Relaxed crystal structures

CuScO2 (R-3m), relaxed in r2SCAN+rVV10:
{"group": "R-3m", "cell": {"a": 3.204, "c": 17.013}, "sites": [["Cu", "3a", 0, 0, 0], ["Sc", "3b", 0, 0, 0.5], ["O", "6c", 0, 0, 0.1069]]}

AuScO2 (R-3m), relaxed in r2SCAN+rVV10:
{"group": "R-3m", "cell": {"a": 3.22, "c": 18.237}, "sites": [["Au", "3a", 0, 0, 0], ["Sc", "3b", 0, 0, 0.5], ["O", "6c", 0, 0, 0.1118]]}

AgScO2 (R-3m), relaxed in r2SCAN+rVV10:
{"group": "R-3m", "cell": {"a": 3.19, "c": 18.569}, "sites": [["Ag", "3a", 0, 0, 0], ["Sc", "3b", 0, 0, 0.5], ["O", "6c", 0, 0, 0.1114]]}

Ag3Sc7O12 (P-31m), relaxed in r2SCAN+rVV10:
{"group": "P-31m", "cell": {"a": 5.478, "c": 11.138}, "sites": [["Ag", "1a", 0, 0, 0], ["Ag", "2c", "1/3", "2/3", 0], ["O", "2e", 0, 0, 0.1835], ["O", "4h", "1/3", "2/3", 0.1873], ["Sc", "6k", 0.3382, 0, 0.2789], ["O", "6k", 0.6959, 0, 0.377], ["Sc", "1b", 0, 0, 0.5]]}

Ag2Sc4O7 (P63/mmc), relaxed in r2SCAN+rVV10:
{"group": "P6_3/mmc", "cell": {"a": 3.296, "c": 36.793}, "sites": [["Sc", "2a", 0, 0, 0], ["O", "4f", "1/3", "2/3", 0.0267], ["Ag", "4f", "1/3", "2/3", 0.0828], ["O", "4f", "1/3", "2/3", 0.1388], ["Sc", "4e", 0, 0, 0.1655], ["O", "4f", "2/3", "1/3", 0.1927], ["Sc", "2d", "2/3", "1/3", 0.25], ["O", "2b", 0, 0, 0.25]]}

CuScO2 (P63/mmc), relaxed in r2SCAN+rVV10:
{"group": "P6_3/mmc", "cell": {"a": 3.204, "c": 11.338}, "sites": [["Cu", "2c", "1/3", "2/3", 0.25], ["Sc", "2a", 0, 0, 0], ["O", "4f", "1/3", "2/3", 0.0897]]}

ScHO (P21/c), relaxed in r2SCAN+rVV10:
{"group": "P2_1/c", "cell": {"a": 5.011, "b": 5.136, "c": 5.203, "beta": 100.07}, "sites": [["Sc", "4e", 0.3048, 0.0279, 0.2116], ["O", "4e", 0.4597, 0.7532, 0.4895], ["H", "4e", 0.057, 0.3295, 0.3565]]}

GeSO4 (Pnma), relaxed in r2SCAN+rVV10:
{"group": "Pnma", "cell": {"a": 8.653, "b": 5.117, "c": 7.115}, "sites": [["Ge", "4c", 0.2257, 0.25, 0.2736], ["S", "4c", 0.0874, 0.25, 0.6876], ["O", "4c", 0.9377, 0.25, 0.5981], ["O", "4c", 0.22, 0.25, 0.5512], ["O", "8d", 0.107, 0.0147, 0.8097]]}
